Relaxed structures: amorphous SiO2/HfO2 with an oxide layer of 75% Te and 25% Ti

Each slab has the added oxide between SiO2 below and HfO2 above. Learned potentials melted, quenched and relaxed it. DFT then relaxed only its middle, for up to 12 steps.

A slab (Hf24O112Si24Te6Ti2), relaxed in r2SCAN:
168
Lattice="10.5 0 0 0 10.5 0 0 0 30" pbc="T T F"
O 6.674 5.241 5.365
O 9.338 4.465 5.506
O 5.724 2.921 5.609
O 8.583 6.984 5.595
O 5.652 0.36 5.739
O 3.814 4.537 5.82
O 0.122 8.522 5.837
O 7.84 9.416 5.833
O 0.932 2.723 5.882
Si 8.158 5.497 5.995
O 5.369 8.294 5.985
O 1.144 0.239 6.08
Si 5.435 4.437 6.064
O 3.397 1.702 6.173
O 3.029 6.829 6.201
Si 9.041 8.372 6.251
Si 5.002 1.686 6.355
Si 6.322 9.556 6.399
Si 0.051 3.935 6.46
Si 1.845 1.586 6.582
O 1.177 5.092 6.682
O 2.973 9.179 6.726
Si 1.333 9.261 6.684
Si 2.759 5.348 6.783
Si 4.019 7.942 6.817
O 5.596 4.886 7.626
O 8.157 5.403 7.622
O 5.412 1.902 7.9
O 9.838 3.473 7.854
O 8.956 8.503 7.873
O 6.14 9.698 8.017
O 1.737 1.59 8.202
O 0.969 8.95 8.24
O 4.577 7.365 8.254
O 3.217 5.222 8.366
Si 8.679 4.283 8.673
Si 4.744 5.787 8.679
O 9.903 0.354 8.935
Si 9.995 9.21 8.885
O 7.448 3.324 9.131
Si 6.267 2.263 9.204
Si 0.794 1.093 9.466
Si 6.307 9.986 9.575
O 7.026 0.927 9.67
O 9.38 4.935 10.002
O 5.057 2.841 10.117
O 7.192 8.804 10.144
O 0.251 2.451 10.201
O 5.08 5.488 10.215
Te 1.389 4.696 10.409
O 9.756 8.556 10.351
O 4.95 10.103 10.467
O 1.531 0.263 10.628
O 1.592 6.511 10.924
Si 4.674 4.106 11.012
Si 8.343 8.296 11.135
O 3.06 4.125 11.287
O 7.951 6.765 11.397
Si 10.189 2.603 11.745
O 8.63 3.047 11.858
Si 4.979 0.093 12.029
O 0.466 4.11 12.035
O 6.11 1.306 12.075
Ti 8.934 5.362 12.061
O 5.541 3.986 12.379
Si 1.175 7.128 12.445
O 3.48 0.442 12.507
O 1.339 8.736 12.54
O 8.271 9.21 12.486
Ti 1.642 0.061 12.56
O 0.29 1.42 12.632
O 10.187 6.578 12.737
O 5.633 9.411 12.949
Te 6.75 2.717 13.206
O 7.875 5.01 13.457
O 2.299 6.419 13.452
Si 7.105 9.191 13.614
O 5.387 1.996 14.421
O 7.232 7.768 14.365
O 1.589 0.227 14.533
Te 2.581 3.131 14.482
Te 6.25 6.122 14.545
O 7.361 10.392 14.704
O 3.88 4.31 14.769
O 4.672 7.337 14.9
Te 2.791 7.366 15.101
O 0.891 3.758 15.258
Te 6.064 0.806 15.836
Si 2.211 0.375 16.018
O 2.909 1.952 16.061
O 7.308 2.123 16.208
O 6.869 5.755 16.224
O 2.694 5.956 16.259
O 3.215 9.631 16.269
Si 0.31 4.184 16.722
O 9.862 5.458 16.82
O 1.542 0.494 17.537
O 9.991 3.076 17.615
O 1.627 4.173 17.783
O 6.845 0.328 17.879
Hf 8.112 6.045 17.902
O 6.951 7.801 17.921
O 9.368 0.451 18.096
Hf 8.148 2.184 18.125
O 4.261 4.074 18.102
O 1.748 7.618 18.061
O 4.218 7.588 18.075
O 9.441 7.724 18.114
O 4.116 0.68 18.177
O 7.464 4.094 18.208
Hf 3.067 2.423 18.335
Hf 2.978 5.897 18.325
Hf 2.985 9.259 18.329
Hf 8.187 9.3 18.535
Hf 0.31 0.6 19.489
Hf 5.778 4.129 19.526
Hf 0.352 7.546 19.526
Hf 5.631 7.596 19.531
Hf 5.569 0.554 19.599
O 6.729 2.228 19.628
O 1.538 2.295 19.616
Hf 0.257 4.052 19.565
O 6.78 5.932 19.606
O 1.487 9.458 19.708
O 1.523 5.747 19.76
O 9.491 5.7 19.811
O 4.247 2.365 20.022
O 9.469 2.363 19.998
O 4.286 5.84 19.99
O 4.232 9.329 19.988
O 6.771 9.351 19.968
O 9.518 9.334 20.08
O 0.152 0.577 21.663
O 5.401 0.569 21.658
O 0.146 4.086 21.66
O 5.395 4.072 21.653
O 0.154 7.591 21.67
O 5.402 7.567 21.661
O 2.866 4.075 21.846
O 2.872 0.575 21.855
O 8.122 0.576 21.858
O 8.118 4.081 21.853
O 2.872 7.578 21.858
O 8.124 7.58 21.865
Hf 3.982 2.326 22.135
Hf 9.232 2.33 22.14
Hf 3.986 5.824 22.136
Hf 9.236 5.83 22.149
Hf 3.987 9.326 22.142
Hf 9.24 9.33 22.154
Hf 1.399 0.579 23.247
Hf 6.648 0.574 23.246
Hf 1.398 4.079 23.243
Hf 6.644 4.074 23.241
Hf 6.649 7.573 23.249
Hf 1.404 7.58 23.253
O 0.098 2.338 23.613
O 5.347 2.325 23.612
O 0.105 5.834 23.623
O 5.351 5.818 23.615
O 0.104 9.338 23.634
O 5.352 9.322 23.619
O 2.542 2.329 23.665
O 7.789 2.327 23.665
O 2.548 5.825 23.664
O 7.794 5.823 23.674
O 2.547 9.331 23.67
O 7.794 9.327 23.676

A slab (Hf24O112Si24Te6Ti2), relaxed in r2SCAN:
168
Lattice="10.5 0 0 0 10.5 0 0 0 30" pbc="T T F"
O 9.456 5.36 5.427
O 6.75 5.894 5.449
O 4.896 7.964 5.423
O 4.37 0.25 5.723
O 0.571 7.324 5.723
O 1.628 4.806 5.809
O 2.514 9.02 5.825
O 4.18 5.397 5.881
Si 5.356 6.507 6.042
Si 4.083 9.208 6.147
O 6.089 2.103 6.19
O 3.513 2.834 6.168
Si 0.357 5.767 6.162
O 0.042 10.028 6.177
Si 8.049 5.33 6.254
Si 1.043 8.726 6.384
Si 4.574 1.642 6.541
Si 3.06 4.377 6.482
O 7.927 3.803 6.762
O 8.487 1.21 6.959
Si 7.349 2.369 7.171
Si 9.803 0.37 7.381
O 8.207 6.273 7.574
O 5.62 6.753 7.625
O 4.476 9.098 7.728
O 0.142 5.611 7.783
O 1.114 8.47 7.976
O 4.504 1.344 8.146
O 0.369 1.413 8.086
O 2.906 4.525 8.105
O 9.441 9.755 8.51
Si 4.758 7.742 8.562
O 6.78 2.412 8.707
Si 9.351 6.058 8.688
O 3.315 7.041 8.728
Si 0.017 8.71 9.134
Si 5.636 1.447 9.264
O 6.406 0.033 9.421
Si 3.164 5.551 9.354
O 9.541 7.442 9.441
Si 0.318 1.781 9.697
O 8.807 4.981 9.771
O 5.474 8.135 9.92
O 9.376 2.446 10.104
O 1.467 2.844 10.1
O 1.918 5.357 10.371
O 4.49 5.523 10.359
O 1.03 8.427 10.412
Si 6.213 9.42 10.544
O 0.536 0.465 10.615
O 4.981 1.923 10.655
Si 9.052 3.836 10.892
O 7.685 8.936 11.031
Si 1.429 4.045 11.2
O 10.398 4.282 11.694
O 3.36 7.517 11.711
Si 4.557 6.392 11.769
Si 1.822 8.072 11.777
O 5.358 10.07 11.754
O 7.867 3.734 11.985
Si 5.122 1.155 12.079
Si 0.623 0.123 12.243
O 5.999 7.121 12.182
O 2.286 3.765 12.525
Te 7.79 7.699 12.456
O 1.809 9.518 12.5
O 0.974 6.943 12.628
O 9.697 10.1 12.741
O 6.413 1.705 12.847
O 3.83 1.277 13.007
O 1.087 1.462 13.029
O 4.397 5.357 12.956
Si 7.289 2.994 13.355
Ti 2.529 2.355 13.696
O 7.509 8.859 13.822
O 6.363 4.086 14.133
O 8.453 2.231 14.168
Te 0.381 6.163 14.272
Hf 8.643 0.219 14.437
Si 4.926 4.89 14.426
O 3.783 3.75 14.82
Te 4.437 9.671 14.893
O 2.044 5.722 15.002
O 0.105 7.802 15.095
O 2.6 9.731 15.252
O 4.987 6.141 15.421
O 2.025 2.215 15.518
O 10.273 0.155 15.556
O 4.811 0.791 15.693
O 7.423 10.397 15.875
O 0.361 3.912 16.03
Te 2.248 4.08 16.273
O 5.097 8.798 16.462
Hf 1.153 9.072 16.457
Hf 0.118 1.846 16.783
Ti 4.208 7.043 17.094
O 2.518 7.721 17.071
Hf 6.079 0.231 17.317
Te 8.651 7.362 17.346
O 8.902 2.176 17.494
O 0.939 0.067 17.826
O 4.137 5.401 17.792
O 8.539 5.585 17.79
O 10.479 7.782 17.781
O 5.89 2.03 18.042
O 1.183 2.607 18.352
O 7.679 0.067 18.643
O 1.08 5.407 18.723
O 4.705 7.553 18.835
O 4.617 10.43 18.831
O 7.945 7.741 19.026
Hf 8.014 2.186 19.282
O 6.974 3.864 19.517
Hf 4.657 1.893 19.686
O 3.818 3.655 19.72
Hf 0.963 7.311 19.714
O 9.494 3.753 19.817
Te 0.931 3.875 19.792
Hf 4.466 5.519 19.804
Hf 1.034 0.081 19.908
Hf 8.061 5.436 19.903
O 2.263 8.947 19.878
O 10.204 8.979 20.11
Hf 4.447 9.014 20.185
Hf 8.172 9.498 20.205
O 9.622 1.039 20.37
O 2.768 1.128 20.451
O 6.271 6.182 20.512
O 9.841 6.398 20.519
O 2.805 6.468 20.491
O 6.387 1.439 20.556
O 6.317 8.969 20.656
O 1.032 5.109 22.113
O 4.539 5.109 22.115
O 8.033 5.106 22.116
O 1.032 10.358 22.113
O 4.542 10.358 22.114
O 8.033 10.357 22.117
O 1.031 2.382 22.305
O 4.534 2.384 22.307
O 8.031 2.382 22.313
O 1.034 7.633 22.305
O 4.536 7.633 22.308
O 8.034 7.632 22.311
Hf 2.784 1.27 22.596
Hf 6.283 1.266 22.602
Hf 9.781 1.267 22.599
Hf 2.784 6.519 22.597
Hf 6.285 6.517 22.601
Hf 9.783 6.518 22.598
Hf 1.033 3.853 23.695
Hf 4.534 3.853 23.697
Hf 8.032 3.853 23.7
Hf 1.035 9.103 23.695
Hf 4.537 9.103 23.697
Hf 8.036 9.102 23.7
O 2.781 2.705 24.121
O 6.28 2.703 24.127
O 9.784 2.705 24.124
O 2.782 5.145 24.067
O 6.283 5.143 24.074
O 9.782 5.145 24.071
O 2.784 7.955 24.122
O 6.285 7.952 24.126
O 9.787 7.955 24.123
O 2.785 10.396 24.065
O 6.284 10.393 24.075
O 9.784 10.395 24.072

A slab (Hf24O112Si24Te6Ti2), relaxed in r2SCAN:
168
Lattice="10.5 0 0 0 10.5 0 0 0 30" pbc="T T F"
O 3.771 7.743 5.309
O 9.585 5.311 5.412
O 9.465 2.635 5.535
O 9.933 0.17 5.587
O 1.26 6.575 5.586
O 5.697 9.625 5.589
O 1.648 9.165 5.687
O 7.476 1.032 5.95
Si 2.315 7.725 6.005
O 9.752 8.157 5.965
O 6.062 6.858 6.08
Si 5.131 8.196 6.096
Si 10.224 6.617 6.15
Si 9.016 1.282 6.303
O 4.958 1.707 6.286
Si 9.757 3.975 6.34
Si 0.182 9.459 6.303
Si 6.038 0.501 6.412
O 5.662 4.224 6.654
O 0.708 3.971 7.057
Si 4.71 3.021 7.224
O 3.136 3.356 7.252
Si 5.891 5.716 7.254
O 8.655 4.036 7.529
O 2.402 7.455 7.615
O 9.818 6.382 7.722
O 4.741 8.423 7.667
O 9.345 1.273 7.924
O 0.458 9.829 7.878
O 6.136 0.165 7.972
Si 1.774 3.389 8.123
O 4.539 5.926 8.146
O 7.151 5.95 8.243
Si 8.667 5.42 8.363
Si 3.788 7.325 8.422
O 1.317 1.88 8.554
Si 0.189 0.711 8.712
O 5.104 2.772 8.768
O 2.216 4.167 9.488
Si 6.099 10.409 9.553
O 9.127 5.056 9.87
O 7.075 9.151 9.874
O 3.201 7.508 9.951
O 0.072 0.516 10.284
Si 5.543 2.607 10.278
O 4.674 10.05 10.279
O 6.496 1.3 10.356
O 6.337 3.955 10.738
Si 3.118 3.943 10.831
O 6.371 6.662 10.79
O 4.074 2.612 10.975
O 4.133 5.198 11.084
Si 7.004 8.124 11.144
O 0.759 8.389 11.1
Si 2.295 7.821 11.284
O 9.395 2.466 11.484
Si 5.705 5.326 11.452
O 8.542 7.978 11.628
Te 8.704 4.259 11.708
Si 10.268 1.092 11.77
Si 4.59 9.675 11.882
O 2.07 3.768 12.008
Si 9.965 8.623 12.111
O 3.204 8.876 12.112
O 5.947 8.794 12.203
O 10.212 5.338 12.256
O 2.108 6.52 12.302
O 9.674 10.209 12.429
O 0.962 1.542 12.758
O 4.586 0.419 12.866
O 6.133 5.332 12.992
Si 1.793 2.847 13.308
O 10.368 7.811 13.472
O 5.749 2.623 13.587
Te 0.783 6.071 13.62
O 8.23 3.61 13.675
Si 4.591 1.573 14.004
O 3.133 2.303 14.011
O 1 3.883 14.249
Te 6.631 4.122 14.608
O 7.978 5.662 15.248
O 4.863 0.928 15.45
Te 9.365 2.552 15.777
Te 6.506 8.151 15.838
O 7.504 2.803 16.038
O 4.644 8.448 16.047
O 9.745 4.144 16.745
O 6.814 9.707 16.809
Ti 8.614 5.714 16.944
Hf 4.726 10.277 17.012
Te 1.839 4.902 17.121
O 9.896 6.862 17.223
O 9.851 1.509 17.259
O 6.839 6.924 17.258
O 2.856 6.443 17.402
O 3.018 0.567 17.588
O 3.015 3.639 17.793
O 0.93 5.211 18.791
O 5.25 0.512 18.929
O 8.288 5.654 18.924
Hf 3.216 1.898 19.021
O 4.83 8.39 19.033
Hf 9.786 1.78 19.244
O 8.117 2.98 19.215
O 4.939 5.823 19.156
O 1.367 8.036 19.244
O 8.085 0.547 19.261
O 1.243 2.486 19.326
O 5.055 2.913 19.275
Hf 3.269 7.019 19.304
O 8.39 8.185 19.268
Hf 6.601 6.996 19.407
Hf 10.073 6.961 19.355
Ti 6.609 1.715 19.756
O 10.301 0.157 20.349
O 2.982 0.251 20.392
Hf 1.298 4.14 20.613
Hf 4.824 4.393 20.623
O 2.922 5.506 20.6
Hf 8.349 9.615 20.648
Hf 4.831 9.72 20.614
Hf 8.318 4.403 20.656
Hf 1.396 9.46 20.693
O 10.093 5.529 20.813
O 6.65 5.578 20.902
O 6.539 8.339 21.037
O 6.494 0.4 21.1
O 3.108 3.043 21.062
O 9.98 2.986 21.076
O 3.189 8.284 21.11
O 10.093 8.272 21.138
O 6.599 3.04 21.179
O 1.327 4.176 22.764
O 4.832 4.175 22.758
O 8.331 4.176 22.761
O 1.331 9.427 22.774
O 4.833 9.428 22.774
O 8.335 9.43 22.775
O 1.331 1.649 22.961
O 4.831 1.648 22.96
O 8.331 1.649 22.968
O 1.333 6.901 22.962
O 4.832 6.901 22.957
O 8.332 6.904 22.962
Hf 3.081 2.765 23.244
Hf 6.581 2.764 23.246
Hf 10.08 2.767 23.25
Hf 3.083 8.018 23.255
Hf 6.582 8.019 23.254
Hf 10.083 8.019 23.256
Hf 1.331 5.43 24.348
Hf 4.831 5.428 24.343
Hf 8.33 5.428 24.346
Hf 1.331 0.183 24.357
Hf 4.831 0.182 24.358
Hf 8.331 0.181 24.361
O 3.082 4.137 24.713
O 6.58 4.134 24.715
O 10.078 4.136 24.721
O 3.081 9.389 24.728
O 6.583 9.386 24.73
O 10.084 9.389 24.731
O 3.081 1.332 24.779
O 6.578 1.33 24.782
O 10.082 1.332 24.782
O 3.083 6.577 24.776
O 6.579 6.576 24.775
O 10.081 6.577 24.776

A slab (Hf24O112Si24Te6Ti2), relaxed in r2SCAN:
168
Lattice="10.5 0 0 0 10.5 0 0 0 30" pbc="T T F"
O 0.125 0.099 5.319
O 0.422 7.996 5.376
O 2.744 9.601 5.525
O 8.546 9.056 5.622
O 8.246 1.367 5.743
Si 1.164 9.407 5.784
O 7.656 3.997 5.927
O 8.871 6.288 5.886
Si 9.131 0.048 6.025
Si 9.46 7.758 6.106
O 4.395 0.877 6.475
O 6.388 6.367 6.462
O 4.925 8.612 6.54
Si 7.792 2.586 6.733
Si 7.702 5.45 6.662
Si 3.871 9.848 6.71
O 3.899 6.18 7.183
Si 5.206 7.167 7.223
O 3.931 3.467 7.287
O 6.352 2.299 7.386
O 1.158 9.436 7.396
Si 4.771 2.083 7.518
O 9.624 7.905 7.742
O 9.299 10.493 7.655
O 8.867 2.793 7.944
Si 3.706 4.853 8.118
Si 10.282 9.322 8.202
O 7.91 5.144 8.267
O 3.472 9.816 8.298
O 2.251 5.004 8.817
O 5.641 7.363 8.788
O 1.931 2.04 8.919
O 4.45 1.598 9.032
Si 8.786 3.986 9.055
Si 3.026 0.723 9.236
O 10.424 4.066 9.319
O 4.858 4.969 9.349
Si 1.481 3.608 9.431
O 10.271 9.525 9.789
Si 5.36 6.406 10.033
O 8.007 3.444 10.374
O 2.666 0.062 10.637
O 4.137 7.013 10.842
O 2.064 3.617 10.937
O 6.635 6.322 11.02
Si 9.519 9.435 11.228
O 9.038 5.426 11.26
O 8.786 7.998 11.274
Te 5.836 2.965 11.497
O 8.223 10.431 11.514
Si 8.078 6.642 11.724
O 2.094 8.359 11.746
O 9.885 2.728 11.772
Si 8.749 3.928 11.921
Si 3.148 7.224 12.079
Si 1.887 10.046 12.056
Si 2.688 4.149 12.301
O 0.198 9.787 12.264
O 1.578 1.271 12.391
O 6.067 1.298 12.381
O 2.557 5.75 12.43
O 4.259 3.598 12.461
O 5.889 9.222 12.463
O 7.162 3.714 12.637
Si 7.001 10.426 12.579
Te 0.355 2.237 13.374
O 8.002 6.58 13.352
O 2.902 10.056 13.402
O 1.745 3.607 13.531
O 9.39 4.364 13.47
O 3.989 7.571 13.454
Te 4.65 9.242 14.047
O 7.528 10.278 14.092
Si 8.925 5.661 14.347
O 10.192 6.543 14.861
O 7.781 1.975 15.313
O 5.32 4.16 15.318
O 1.487 1.689 15.385
Si 8.058 0.382 15.528
Te 3.395 1.738 15.486
O 5.496 8.121 15.47
O 9.652 0.074 15.607
Ti 6.999 3.605 15.646
O 8.115 5.058 15.593
Te 1.473 6.546 15.587
O 1.48 8.398 15.73
Hf 1.02 10.283 16.176
O 3.199 0.105 16.363
O 3.841 6.466 16.787
O 7.249 10.252 16.788
O 3.448 2.945 16.922
Si 5.167 7.444 16.882
Hf 4.668 4.597 17.225
O 6.5 3.288 17.344
O 0.993 6.136 17.31
O 6.223 6.244 17.309
O 0.739 0.04 18.042
O 5.288 8.466 18.164
Hf 6.718 9.941 18.697
O 5.52 1.147 18.907
O 3.099 4.758 18.853
O 8.059 1.118 19.035
O 5.593 4.559 19.135
O 8.152 4.627 19.124
O 7.854 8.117 19.096
O 0.274 8.165 19.115
O 2.708 8.214 19.1
Te 1.631 2.889 19.223
Hf 6.746 2.774 19.337
Hf 6.924 6.266 19.26
Hf 1.444 6.473 19.31
O 2.599 0.993 19.436
O 0.605 4.578 19.444
Ti 1.487 9.697 19.506
O 0.113 2.42 20.35
Hf 4.247 0.979 20.541
O 5.33 6.544 20.517
O 5.339 9.736 20.492
Hf 9.446 4.625 20.624
Hf 4.167 4.69 20.584
Hf 4.1 8.166 20.555
Hf 9.32 8.158 20.557
Hf 9.209 1 20.652
O 0.077 9.975 20.724
O 5.236 2.803 20.805
O 10.483 6.425 20.803
O 2.649 3.122 20.886
O 2.778 6.338 21.005
O 8.069 2.842 21.05
O 8.039 6.33 21.052
O 2.783 9.755 21.107
O 8.028 9.838 21.062
O 3.904 1.102 22.698
O 9.156 1.103 22.71
O 3.904 4.609 22.703
O 9.156 4.606 22.711
O 3.904 8.102 22.7
O 9.157 8.1 22.71
O 1.377 1.102 22.896
O 6.629 1.103 22.9
O 1.375 4.606 22.89
O 6.63 4.604 22.9
O 1.374 8.099 22.896
O 6.628 8.104 22.902
Hf 2.494 2.855 23.178
Hf 7.746 2.853 23.19
Hf 2.495 6.353 23.183
Hf 7.746 6.355 23.194
Hf 2.492 9.851 23.18
Hf 7.744 9.853 23.192
Hf 5.155 1.102 24.284
Hf 10.412 1.101 24.291
Hf 5.158 4.603 24.288
Hf 10.412 4.602 24.291
Hf 5.154 8.103 24.288
Hf 10.41 8.1 24.294
O 1.059 2.855 24.707
O 3.862 2.854 24.652
O 6.303 2.853 24.712
O 9.116 2.853 24.665
O 1.058 6.348 24.714
O 3.86 6.362 24.661
O 6.302 6.351 24.716
O 9.114 6.359 24.671
O 1.06 9.85 24.713
O 3.861 9.854 24.653
O 6.303 9.854 24.716
O 9.117 9.854 24.663

A slab (Hf24O112Si24Te6Ti2), relaxed in r2SCAN:
168
Lattice="10.5 0 0 0 10.5 0 0 0 30" pbc="T T F"
O 7.008 1.477 5.399
O 7.602 4.289 5.432
O 7.91 9.407 5.485
O 3.692 1.853 5.6
O 3.615 4.779 5.7
O 8.846 6.849 5.658
O 2.352 7.379 5.775
O 5.194 10.15 5.803
O 0.074 8.82 6.008
Si 6.789 10.482 6.044
O 2.514 9.981 6.101
Si 7.038 2.917 6.169
Si 9.007 8.393 6.21
Si 7.943 5.652 6.305
Si 3.836 0.393 6.353
Si 3.943 3.288 6.354
Si 2.973 6.073 6.522
Si 1.629 8.667 6.496
O 6.534 6.389 6.617
O 5.534 3.272 6.71
O 8.116 2.613 7.335
O 1.665 5.462 7.274
O 4.109 6.675 7.528
O 2.869 3.189 7.584
O 8.678 5.124 7.669
O 6.96 10.434 7.664
O 8.649 8.45 7.809
O 0.127 3.354 7.887
Si 5.672 6.67 7.948
O 3.984 0.674 7.959
Si 1.584 4.051 8.052
O 1.655 8.47 8.122
Si 9.042 3.619 8.183
O 6.181 8.06 8.644
Si 7.398 9.168 8.585
O 5.913 5.393 8.916
Si 3.582 0.707 9.529
Si 1.529 8.954 9.638
O 0.146 9.794 9.638
O 8.606 3.512 9.722
O 1.659 4.272 9.658
O 2.448 1.803 9.867
O 7.961 9.65 10.013
O 2.881 9.806 9.976
O 4.91 1.079 10.388
Si 6.082 5.163 10.533
O 9.553 1.34 10.553
Si 9.387 10.178 10.585
Si 2.127 3.141 10.722
O 5.96 3.569 10.718
O 1.415 7.765 10.714
Si 8.549 2.538 11.007
O 7.514 5.702 11.133
O 10.237 5.804 11.334
Si 5.691 2.108 11.38
O 3.475 3.707 11.371
O 4.885 5.868 11.384
O 7.27 1.659 11.482
O 1.108 2.773 11.911
Si 0.997 6.72 11.87
Si 8.834 5.335 12.015
O 9.704 9.797 12.099
O 8.81 3.666 12.211
Si 3.724 5.065 12.227
O 2.329 5.887 12.25
Te 0.74 0.813 12.409
O 5.065 2.062 12.861
O 0.488 7.43 13.24
O 9.873 1.589 13.375
O 8.82 6.013 13.489
O 4.211 4.624 13.691
O 1.865 0.326 13.907
Ti 8.626 2.636 14.296
O 6.949 3.455 14.281
Si 9.79 7.085 14.288
Ti 5.197 3.12 14.38
O 8.901 8.435 14.638
Te 7.271 9.289 15.045
O 8.186 1.202 15.286
O 9.701 3.521 15.445
O 6.225 7.76 15.564
O 4.953 1.89 15.73
O 10.408 6.602 15.694
Te 2.219 0.435 15.805
O 1.893 3.413 15.78
O 0.61 1.389 16.093
O 7.941 5.667 16.198
O 1.471 9.254 16.174
O 4.547 4.279 16.27
Si 0.352 3.043 16.506
Te 2.78 4.814 16.685
O 7.614 9.716 16.803
Te 6.34 6.475 17.032
Hf 8.498 1.041 17.284
Hf 9.46 5.977 17.359
O 0.533 4.51 17.494
O 7.142 2.505 17.572
Hf 5.254 2.648 17.593
O 9.963 2.456 17.859
O 4.924 7.497 18.028
O 7.815 7.203 18.132
O 2.484 0.169 18.157
O 2.967 3.668 18.217
Hf 1.166 9.101 18.189
O 10.03 10.328 18.228
O 10.448 7.402 18.695
O 4.999 1.061 18.86
O 8.741 4.607 18.935
O 5.347 4.128 19.17
O 2.426 7.761 19.245
O 7.911 0.661 19.262
Hf 10.492 3.64 19.513
Hf 4.544 7.8 19.91
O 1.073 1.94 19.963
O 6.336 8.717 20.022
Hf 9.919 0.532 20.125
Hf 2.732 0.656 20.092
Hf 3.451 4.231 20.124
O 1.43 5.091 20.057
Hf 7.203 4.206 20.225
Hf 7.952 7.632 20.188
O 1.106 9.799 20.245
Te 6.292 0.654 20.308
O 6.7 6.083 20.473
Hf 0.957 7.02 20.471
O 9.232 2.563 20.715
O 3.896 9.578 20.74
O 3.671 2.391 20.786
O 6.462 2.444 20.804
O 3.943 6.038 20.78
O 9.543 6.243 20.828
O 9.105 9.296 20.817
O 2.554 0.714 22.404
O 7.804 0.697 22.403
O 2.555 4.208 22.397
O 7.804 4.198 22.398
O 2.554 7.716 22.401
O 7.804 7.701 22.401
O 5.084 0.705 22.597
O 10.334 0.707 22.599
O 5.083 4.205 22.593
O 10.334 4.205 22.599
O 5.083 7.708 22.595
O 10.332 7.71 22.601
Hf 3.968 2.456 22.882
Hf 9.22 2.455 22.885
Hf 3.972 5.957 22.879
Hf 9.222 5.954 22.884
Hf 3.967 9.457 22.886
Hf 9.217 9.457 22.888
Hf 1.304 0.71 23.991
Hf 6.553 0.7 23.988
Hf 1.309 4.208 23.986
Hf 6.556 4.2 23.983
Hf 1.306 7.711 23.988
Hf 6.555 7.701 23.986
O 7.849 2.449 24.356
O 0.159 2.46 24.415
O 2.602 2.463 24.359
O 5.407 2.454 24.41
O 7.853 5.945 24.356
O 0.164 5.96 24.41
O 2.605 5.96 24.352
O 5.411 5.954 24.407
O 7.848 9.446 24.362
O 0.157 9.462 24.417
O 2.6 9.462 24.361
O 5.406 9.453 24.414
